Relaxed structures: Cd4MnS4Se

The amount of P in Cd4MnS4Se was varied, by putting it in place of one S atom in cells of 30 and 10 atoms. In each cell the atoms and the lattice relaxed.

Cd4MnS4Se (I-4), spin-polarized, relaxed in r2SCAN:
{"group": "I-4", "cell": {"a": 9.278, "c": 5.863}, "sites": [["Cd", "8g", 0.1042, 0.2924, 0.4895], ["Mn", "2a", 0, 0, 0], ["S", "8g", 0.0954, 0.8092, 0.2391], ["Se", "2d", 0, 0.5, 0.75]]}

P substituting for S in Cd4MnS4Se (I-4), 8.33% P, spin-polarized, relaxed in r2SCAN:
30
Lattice="-9.2081 -0.0259 -0.0782 -0.0258 -9.3198 0.0206 -4.5429 -4.6925 8.7562" pbc="T T T"
Mn -0.01 -0.037 -0.001
Cd -3.676 -7.386 0.098
S -7.44 -0.929 1.318
S -1.773 -8.436 1.427
Se -9.164 -4.701 1.353
S -3.706 -2.864 1.536
S -5.53 -6.467 1.562
Cd -6.561 -8.411 2.831
Cd -2.726 -10.282 2.902
Cd -10.164 -6.601 2.889
Mn -4.611 -4.656 2.886
Cd -8.236 -2.768 2.892
S -2.845 -5.521 4.291
S -6.37 -3.785 4.299
S -10.093 -11.113 4.423
Se -4.66 -9.324 4.399
S -8.384 -7.564 4.46
Cd -11.088 -3.746 5.722
Mn -9.137 -9.392 5.767
Cd -7.253 -5.661 5.775
Cd -5.562 -11.287 5.906
Cd -3.501 -7.43 5.872
P -10.844 -8.508 7.12
S -12.954 -12.275 7.318
S -7.474 -10.209 7.257
S -5.408 -6.484 7.326
Se -9.16 -4.651 7.282
Cd -11.758 -10.368 8.548
Cd -6.439 -8.361 8.699
Cd -10.074 -6.706 8.704

P substituting for S in Cd4MnS4Se (I-4), 8.33% P, spin-polarized, relaxed in PBEsol:
30
Lattice="-9.1122 -0.028 -0.0683 -0.0279 -9.2005 0.0211 -4.5054 -4.6343 8.6542" pbc="T T T"
Mn -0.012 -0.032 0.004
Cd -3.641 -7.282 0.102
S -7.38 -0.914 1.288
S -1.745 -8.338 1.398
Se -9.075 -4.648 1.351
S -3.686 -2.848 1.537
S -5.471 -6.363 1.559
Cd -6.505 -8.301 2.795
Cd -2.699 -10.154 2.87
Cd -10.07 -6.525 2.875
Mn -4.566 -4.603 2.857
Cd -8.156 -2.727 2.869
S -2.844 -5.447 4.235
S -6.29 -3.747 4.236
S -9.988 -10.96 4.395
Se -4.617 -9.201 4.353
S -8.303 -7.481 4.421
Mn -9.031 -9.278 5.692
Cd -7.181 -5.59 5.709
Cd -10.988 -3.697 5.665
Cd -5.512 -11.15 5.844
Cd -3.47 -7.333 5.827
P -10.696 -8.425 7
S -7.415 -10.075 7.161
Se -9.076 -4.6 7.206
S -12.837 -12.135 7.266
S -5.354 -6.384 7.262
Cd -11.647 -10.216 8.447
Cd -6.392 -8.253 8.603
Cd -9.992 -6.644 8.604

P substituting for S in Cd4MnS4Se (I-4), 25% P, spin-polarized, relaxed in r2SCAN:
10
Lattice="-0.15 0.0268 -5.8196 4.4563 -4.6817 -2.7705 -4.484 -4.7391 2.8104" pbc="T T T"
P 2.658 -3.773 -7.287
Cd 1.803 -5.653 -5.845
Se -0.142 -4.634 -4.346
Cd -1.03 -6.693 -2.925
Cd 0.951 -2.766 -2.817
S -2.932 -5.553 -1.573
S -0.938 -1.793 -1.342
S 0.701 -7.589 -1.226
Cd -1.933 -3.766 -0.061
Mn 0.025 -0.044 -0.04

P substituting for S in Cd4MnS4Se (I-4), 25% P, spin-polarized, relaxed in PBEsol:
10
Lattice="-0.1073 0.0289 -5.7344 4.4563 -4.5667 -2.7605 -4.5131 -4.6534 2.805" pbc="T T T"
P 2.728 -3.711 -7.246
Cd 1.799 -5.49 -5.769
Se -0.136 -4.549 -4.259
Cd -1.036 -6.584 -2.859
Cd 0.949 -2.684 -2.761
S -2.938 -5.443 -1.555
S -0.921 -1.724 -1.303
S 0.701 -7.449 -1.201
Cd -1.944 -3.677 -0.046
Mn 0.032 -0.042 -0.04
